Relaxed point defects in BaNi12B6 (R-3m)

Each is one defect in a periodic cell, named by the atoms that it adds and removes. Nearby atoms may have rearranged, and its site needn't be the most stable one. Unless it was free, the lattice is the bulk crystal's, which may come from another functional.

One interstitial O atom (B24Ba4Ni48O), relaxed in LDA with the lattice free:
77
Lattice="4.7445 8.2373 -0.0099 -14.2505 -8.2275 0.0199 -23.7611 -13.7185 9.7675" pbc="T T T"
Ba 4.738 8.231 -0.008
B -6.754 -1.596 0.296
Ni -4.756 -1.238 0.282
B -0.013 3.182 0.286
Ni -1.314 4.737 0.276
Ni 1.296 4.734 0.272
B 1.987 6.643 0.268
Ni -12.497 -5.754 1.242
Ni -10.773 -2.756 1.211
Ni -8.246 -2.735 1.183
Ni -6.485 0.288 1.232
Ni -3.026 0.282 1.202
Ni -1.745 2.46 1.173
B -2.003 4.339 2.138
Ni -14.262 -4.261 2.175
B -12.267 -3.887 2.169
Ni -12.932 -1.971 2.151
Ni -6.075 -1.987 2.165
B -4.753 -0.446 2.159
Ba -4.752 2.752 2.435
B -16.228 -7.092 2.69
Ni -14.239 -6.716 2.708
B -9.509 -2.274 2.681
Ni -10.832 -0.758 2.694
Ni -8.189 -0.74 2.699
B -7.498 1.167 2.723
Ni -16.026 -5.274 3.592
Ni -7.834 -3.008 3.582
Ni -17.732 -8.197 3.663
Ni -12.505 -5.206 3.668
Ni -11.219 -3.024 3.653
Ni -6.014 0.007 3.658
B -21.769 -9.353 4.593
Ni -15.545 -7.488 4.58
B -14.238 -5.942 4.583
Ni -9.511 -1.484 4.57
B -11.48 -1.132 4.582
Ni -8.19 0.767 4.585
Ba -14.106 -2.648 4.802
B -17.039 -4.342 5.073
Ni -23.739 -12.2 5.202
B -19.004 -7.772 5.174
Ni -20.306 -6.228 5.17
Ni -17.688 -6.225 5.192
B -11.486 -4.338 5.164
O -15.988 -3.735 5.731
Ni -27.226 -13.72 6.117
Ni -25.49 -10.688 6.101
Ni -20.748 -8.485 6.107
Ni -17.254 -8.498 6.091
Ni -22.122 -10.561 6.164
Ni -15.461 -5.645 6.154
B -21.004 -6.631 7.039
Ni -25.075 -12.955 7.063
B -23.765 -11.401 7.063
Ni -19.01 -7.005 7.053
B -17.009 -6.647 7.053
Ni -17.798 -4.78 7.151
Ba -23.771 -8.228 7.335
Ni -27.214 -11.737 7.595
B -26.535 -9.824 7.593
Ni -19.024 -9.466 7.585
Ni -15.604 -3.514 7.607
B -28.494 -13.325 7.661
B -21.04 -9.781 7.651
Ni -31.517 -16.201 8.547
Ni -25.042 -10.961 8.537
Ni -20.759 -7.943 8.542
Ni -30.267 -14.001 8.589
Ni -26.762 -14.001 8.552
Ni -22.513 -10.978 8.579
Ni -34.568 -18.455 9.492
B -33.268 -16.903 9.469
Ni -28.52 -12.476 9.482
B -30.525 -12.128 9.489
B -26.526 -12.126 9.459
Ni -27.219 -10.219 9.474
